Relaxed surfaces of Cd2Nb2O7 (Fd-3m)

Miller indices refer to the conventional cell with roughly a = 10.4 Å. A slab's termination, or an adsorbate's site, needn't be the most stable one. Unless it was free, the lattice is the bulk crystal's, which may come from another functional.

A (331) slab (20 Cd, 20 Nb and 70 O atoms), relaxed in r2SCAN+rVV10 with the first 44 atoms held:
110
Lattice="7.3241 0 0 3.6621 15.9626 0 0 0 26.5282" pbc="T T F"
O 1.831 1.535 11.088
Nb 3.662 0.84 11.251
Nb 7.324 0.84 11.251
Cd 5.493 8.821 11.251
Nb 9.155 8.821 11.251
O 5.493 0.145 11.415
O 3.252 7.655 11.948
O 7.735 7.655 11.948
O 5.493 13.587 12.009
O 9.155 13.022 12.143
O 4.072 2.426 12.337
O 6.914 2.426 12.337
Cd 1.831 3.781 12.44
Nb 5.493 3.781 12.44
Cd 3.662 11.762 12.44
Cd 7.324 11.762 12.44
O 4.072 5.135 12.542
O 6.914 5.135 12.542
O 5.493 10.502 12.737
O 9.155 9.937 12.87
O 4.072 15.868 12.931
O 6.914 15.868 12.931
O 5.493 7.416 13.464
Nb 3.662 6.721 13.628
Nb 7.324 6.721 13.628
Nb 5.493 14.702 13.628
Cd 9.155 14.702 13.628
O 1.831 6.026 13.792
O 4.072 13.536 14.324
O 6.914 13.536 14.324
O 5.493 3.505 14.386
O 1.831 2.94 14.519
O 3.252 8.307 14.713
O 7.735 8.307 14.713
Cd 3.662 1.68 14.816
Cd 7.324 1.68 14.816
Cd 5.493 9.662 14.816
Nb 9.155 9.662 14.816
O 3.252 11.016 14.918
O 7.735 11.016 14.918
O 5.493 0.42 15.113
O 5.493 15.818 15.246
O 4.072 5.787 15.307
O 6.914 5.787 15.307
O 3.355 6.932 7.315
O 7.634 6.931 7.312
Cd 5.495 6.984 7.624
O 1.831 1.137 7.707
Nb 1.832 7.901 7.737
O 3.11 9.525 7.696
O 7.876 9.524 7.697
Cd 3.74 15.953 7.984
Cd 7.246 15.953 7.984
O 5.494 14.099 8.115
O 4.012 4.084 8.243
O 6.974 4.085 8.243
O 9.155 15.06 8.19
O 5.493 10.843 8.397
O 9.155 11.732 8.588
Cd 1.831 2.959 8.84
Nb 5.493 3.22 8.933
Nb 3.594 10.904 8.853
Nb 7.392 10.903 8.853
O 4.176 1.766 9.605
O 6.81 1.766 9.605
O 1.831 7.659 9.62
O 5.493 7.072 9.869
Nb 5.493 13.799 9.894
Cd 3.648 5.78 10.026
Cd 7.338 5.78 10.027
O 3.991 12.46 10.004
O 6.995 12.459 10.005
Cd 9.155 13.953 10.076
O 4.111 15.185 10.257
O 6.876 15.185 10.257
O 1.831 4.64 10.413
O 3.34 9.878 10.447
O 7.646 9.878 10.448
O 5.493 4.221 10.535
O 9.155 13.377 15.816
Cd 1.831 4.688 15.894
Nb 3.655 12.563 16.047
Nb 7.331 12.563 16.047
Nb 5.493 4.767 16.127
O 5.493 11.941 16.279
O 5.493 8.651 16.772
O 9.155 9.301 16.772
O 3.962 3.513 16.949
O 7.024 3.512 16.949
Cd 9.155 15.309 16.913
O 3.717 0.891 17.1
O 7.269 0.891 17.1
Cd 3.661 7.456 17.097
Cd 7.325 7.456 17.097
Nb 5.493 15.511 17.15
O 1.831 6.388 17.182
O 4.092 14.283 17.191
O 6.894 14.283 17.191
O 5.493 5.818 17.596
O 3.09 11.752 17.636
O 7.897 11.752 17.636
Nb 3.582 2.292 18.258
Nb 7.405 2.292 18.258
Nb 9.155 10.301 18.349
Cd 5.493 10.026 18.474
O 1.83 0.773 18.673
O 1.831 3.175 18.661
O 5.493 2.246 18.955
O 3.401 9.634 19.117
O 7.585 9.634 19.117

A (110) slab (12 Cd, 12 Nb and 42 O atoms), relaxed in r2SCAN+rVV10 with the first 26 atoms held:
66
Lattice="7.3241 0 0 0 10.3579 0 0 0 25.7662" pbc="T T F"
Cd 1.831 2.589 11.052
Nb 5.493 2.589 11.052
Nb 1.831 7.768 11.052
Cd 5.493 7.768 11.052
O 4.072 1.295 11.462
O 6.914 1.295 11.462
O 0.41 9.063 11.462
O 3.252 9.063 11.462
Nb 0 0 12.883
Nb 3.662 0 12.883
O 1.831 0.714 12.883
O 5.493 3.304 12.883
O 1.831 3.884 12.883
Cd 0 5.179 12.883
Cd 3.662 5.179 12.883
O 5.493 6.474 12.883
O 1.831 7.054 12.883
O 5.493 9.644 12.883
O 4.072 1.295 14.304
O 6.914 1.295 14.304
O 0.41 9.063 14.304
O 3.252 9.063 14.304
Cd 1.831 2.589 14.714
Nb 5.493 2.589 14.714
Nb 1.831 7.768 14.714
Cd 5.493 7.768 14.714
O 3.87 3.513 7.381
O 7.116 3.513 7.381
O 0.369 6.713 7.702
O 3.293 6.713 7.702
Cd 1.831 2.682 7.783
Nb 5.493 3.247 8.246
O 5.493 5.267 8.643
Nb 0.122 5.529 8.896
Nb 3.54 5.529 8.896
O 1.831 4.564 8.991
O 5.493 1.582 9.064
O 1.831 1.166 9.305
O 1.831 8.549 9.38
O 5.493 9.101 9.443
Cd 0.036 10.137 9.378
Cd 3.626 10.137 9.378
O 4.172 3.625 10.133
O 6.814 3.625 10.133
O 0.31 6.403 10.606
O 3.352 6.403 10.606
O 0.31 6.403 15.16
O 3.352 6.403 15.16
O 4.172 3.625 15.633
O 6.814 3.625 15.633
O 5.493 9.101 16.323
O 1.831 8.549 16.386
Cd 0.036 10.137 16.388
Cd 3.626 10.137 16.388
O 1.831 1.166 16.461
O 5.493 1.582 16.702
O 1.831 4.564 16.775
Nb 0.122 5.529 16.871
Nb 3.54 5.529 16.871
O 5.493 5.267 17.123
Nb 5.493 3.247 17.52
Cd 1.831 2.682 17.983
O 0.369 6.713 18.064
O 3.293 6.713 18.064
O 3.87 3.513 18.385
O 7.116 3.513 18.385

A (331) slab (32 Cd, 32 Nb and 112 O atoms), relaxed in r2SCAN+rVV10 with the first 66 atoms held:
176
Lattice="7.3241 0 0 3.6621 15.9626 0 0 0 33.657" pbc="T T F"
O 5.493 7.416 13.464
Nb 3.662 6.721 13.628
Nb 7.324 6.721 13.628
Nb 5.493 14.702 13.628
Cd 9.155 14.702 13.628
O 1.831 6.026 13.792
O 4.072 13.536 14.324
O 6.914 13.536 14.324
O 5.493 3.505 14.386
O 1.831 2.94 14.519
O 3.252 8.307 14.713
O 7.735 8.307 14.713
Cd 3.662 1.68 14.816
Cd 7.324 1.68 14.816
Cd 5.493 9.662 14.816
Nb 9.155 9.662 14.816
O 3.252 11.016 14.918
O 7.735 11.016 14.918
O 5.493 0.42 15.113
O 5.493 15.818 15.246
O 4.072 5.787 15.307
O 6.914 5.787 15.307
O 9.155 13.297 15.84
Cd 1.831 4.621 16.004
Nb 5.493 4.621 16.004
Nb 3.662 12.602 16.004
Nb 7.324 12.602 16.004
O 5.493 11.907 16.168
O 4.072 3.455 16.7
O 6.914 3.455 16.7
O 9.155 9.386 16.762
O 5.493 8.821 16.895
O 4.072 14.188 17.09
O 6.914 14.188 17.09
Cd 3.662 7.561 17.192
Cd 7.324 7.561 17.192
Nb 5.493 15.543 17.192
Cd 9.155 15.543 17.192
O 0.41 0.934 17.295
O 3.252 0.934 17.295
O 1.831 6.301 17.489
O 5.493 5.736 17.622
O 3.252 11.668 17.684
O 7.735 11.668 17.684
O 1.831 3.216 18.216
Nb 3.662 2.52 18.38
Nb 7.324 2.52 18.38
Cd 5.493 10.502 18.38
Nb 9.155 10.502 18.38
O 5.493 1.825 18.544
O 3.252 9.336 19.077
O 7.735 9.336 19.077
O 5.493 15.267 19.138
O 9.155 14.702 19.271
O 4.072 4.107 19.466
O 6.914 4.107 19.466
Cd 1.831 5.461 19.568
Nb 5.493 5.461 19.568
Cd 3.662 13.442 19.568
Cd 7.324 13.442 19.568
O 4.072 6.815 19.671
O 6.914 6.815 19.671
O 5.493 12.182 19.865
O 9.155 11.617 19.999
O 0.41 1.586 20.06
O 3.252 1.586 20.06
O 3.359 6.884 7.285
O 7.632 6.884 7.281
Cd 5.496 6.902 7.643
O 3.114 9.492 7.637
O 7.872 9.491 7.639
O 1.831 1.132 7.731
Nb 1.833 7.836 7.718
Cd 3.743 15.936 7.969
Cd 7.243 15.936 7.969
O 5.494 14.129 8.115
O 4.01 4.016 8.209
O 6.976 4.02 8.211
O 9.155 15.055 8.217
O 5.493 10.869 8.376
O 9.155 11.695 8.574
Cd 1.832 3.016 8.776
Nb 3.587 10.832 8.808
Nb 7.398 10.832 8.808
Nb 5.493 3.235 8.956
O 4.197 1.727 9.614
O 6.79 1.727 9.613
O 1.831 7.613 9.581
O 5.494 7.032 9.883
Nb 5.493 13.701 9.86
O 3.967 12.484 9.972
O 7.018 12.483 9.974
Cd 9.155 13.848 10.046
Cd 3.643 5.794 10.148
Cd 7.344 5.793 10.149
O 4.124 15.165 10.281
O 6.863 15.164 10.281
O 1.832 4.617 10.41
O 3.364 9.853 10.38
O 7.623 9.853 10.381
O 5.492 4.222 10.554
O 1.831 1.546 11.142
Nb 3.659 0.789 11.187
Nb 7.327 0.789 11.187
Cd 5.493 8.722 11.341
Nb 9.155 8.801 11.278
O 5.493 0.175 11.574
O 3.227 7.689 11.924
O 7.759 7.689 11.924
O 5.493 13.53 12.055
O 9.155 13.016 12.16
O 6.947 2.487 12.35
O 4.04 2.486 12.35
Cd 1.831 3.644 12.407
Cd 3.753 11.923 12.391
Cd 7.233 11.924 12.391
Nb 5.493 3.683 12.472
O 4.105 5.194 12.581
O 6.882 5.194 12.58
O 5.493 10.473 12.721
O 9.155 9.931 12.8
O 4.079 15.902 12.997
O 6.907 15.902 12.998
Cd 5.493 0.428 20.608
O 5.493 9.104 20.615
Nb 3.665 8.395 20.722
Nb 7.321 8.395 20.722
Nb 1.831 0.329 20.78
O 1.831 7.74 20.915
O 1.831 4.679 21.646
O 5.493 5.209 21.56
O 4.104 15.28 21.608
O 6.882 15.28 21.608
Cd 3.666 3.384 21.721
Cd 7.319 3.384 21.721
O 3.242 10.024 21.799
O 7.744 10.024 21.799
O 5.493 2.178 21.853
Cd 5.493 11.318 21.89
Nb 9.155 11.357 21.898
O 3.243 12.747 22.137
O 7.743 12.747 22.137
O 1.831 1.723 22.442
O 4.078 7.418 22.397
O 6.909 7.418 22.397
Cd 1.831 6.38 23.046
O 9.155 15.057 23.084
Nb 5.494 6.455 23.274
Nb 3.639 14.221 23.361
Nb 7.346 14.221 23.361
O 5.493 13.638 23.53
Cd 5.492 1.173 23.767
O 5.493 10.346 23.846
O 9.155 10.981 23.893
O 3.965 5.233 24.081
O 7.023 5.233 24.081
O 3.776 2.593 24.183
O 7.208 2.594 24.181
Cd 3.668 9.138 24.199
Cd 7.319 9.138 24.199
O 0.445 0.013 24.344
O 3.216 0.013 24.344
Nb 1.831 1.265 24.26
O 9.155 8.089 24.295
O 5.493 7.572 24.705
O 3.097 13.378 24.911
O 7.889 13.377 24.911
Nb 3.589 3.984 25.354
Nb 7.397 3.983 25.354
Nb 9.155 11.855 25.516
Cd 5.493 11.608 25.617
O 1.829 2.509 25.749
O 1.832 4.878 25.743
O 5.493 3.957 26.065
O 3.404 11.148 26.237
O 7.582 11.148 26.237

A (110) slab (20 Cd, 20 Nb and 70 O atoms), relaxed in r2SCAN+rVV10 with the first 34 atoms held:
110
Lattice="7.3241 0 0 0 10.3579 0 0 0 33.0903" pbc="T T F"
O 4.072 1.295 14.304
O 6.914 1.295 14.304
O 0.41 9.063 14.304
O 3.252 9.063 14.304
Cd 1.831 2.589 14.714
Nb 5.493 2.589 14.714
Nb 1.831 7.768 14.714
Cd 5.493 7.768 14.714
O 4.072 3.884 15.125
O 6.914 3.884 15.125
O 0.41 6.474 15.125
O 3.252 6.474 15.125
Cd 0 0 16.545
Cd 3.662 0 16.545
O 1.831 1.295 16.545
O 5.493 1.875 16.545
O 1.831 4.465 16.545
Nb 0 5.179 16.545
Nb 3.662 5.179 16.545
O 5.493 5.893 16.545
O 1.831 8.483 16.545
O 5.493 9.063 16.545
O 4.072 3.884 17.966
O 6.914 3.884 17.966
O 0.41 6.474 17.966
O 3.252 6.474 17.966
Cd 1.831 2.589 18.376
Nb 5.493 2.589 18.376
Nb 1.831 7.768 18.376
Cd 5.493 7.768 18.376
O 4.072 1.295 18.787
O 6.914 1.295 18.787
O 0.41 9.063 18.787
O 3.252 9.063 18.787
O 3.867 3.676 7.445
O 7.119 3.676 7.445
O 0.394 6.711 7.613
O 3.268 6.711 7.613
Cd 1.831 2.718 7.808
Nb 5.493 3.184 8.294
O 5.493 1.406 8.665
O 5.493 5.326 8.718
Nb 0.111 5.503 8.771
Nb 3.551 5.503 8.771
O 1.831 4.569 9.026
O 1.831 1.17 9.285
O 1.831 8.678 9.325
Cd 3.69 10.204 9.38
Cd 7.297 10.204 9.38
O 5.493 9.076 9.567
O 4.217 3.467 10.05
O 6.769 3.467 10.05
O 0.341 6.413 10.511
O 3.321 6.413 10.511
Nb 1.831 7.72 10.847
Cd 1.831 2.543 11.044
Nb 5.493 2.586 11.178
Cd 5.493 7.759 11.174
O 4.111 1.225 11.409
O 6.875 1.225 11.409
O 0.437 8.96 11.589
O 3.226 8.96 11.589
O 5.493 3.471 12.821
O 1.831 3.886 12.815
O 1.831 0.763 12.853
Cd 0.092 5.326 12.89
Cd 3.57 5.326 12.89
O 5.493 6.47 12.921
O 1.831 6.995 12.887
O 5.493 9.678 12.941
Nb 0.02 10.31 12.862
Nb 3.642 10.31 12.862
O 5.493 9.678 20.149
O 1.831 0.763 20.237
Cd 0.092 5.326 20.2
Cd 3.57 5.326 20.2
O 5.493 6.47 20.169
O 1.831 6.995 20.204
Nb 0.02 10.31 20.228
Nb 3.642 10.31 20.228
O 5.493 3.471 20.269
O 1.831 3.886 20.275
O 0.437 8.96 21.501
O 3.226 8.96 21.501
O 4.111 1.225 21.681
O 6.875 1.225 21.681
Nb 5.493 2.586 21.912
Cd 5.493 7.759 21.916
Cd 1.831 2.543 22.046
Nb 1.831 7.72 22.244
O 0.341 6.413 22.579
O 3.321 6.413 22.579
O 4.217 3.467 23.04
O 6.769 3.467 23.04
O 5.493 9.076 23.523
Cd 3.69 10.204 23.711
Cd 7.297 10.204 23.711
O 1.831 1.17 23.805
O 1.831 8.678 23.765
O 1.831 4.569 24.064
Nb 0.111 5.503 24.319
Nb 3.551 5.503 24.319
O 5.493 1.406 24.426
O 5.493 5.326 24.373
Nb 5.493 3.184 24.796
Cd 1.831 2.718 25.283
O 0.394 6.711 25.477
O 3.268 6.711 25.477
O 3.867 3.676 25.646
O 7.119 3.676 25.646
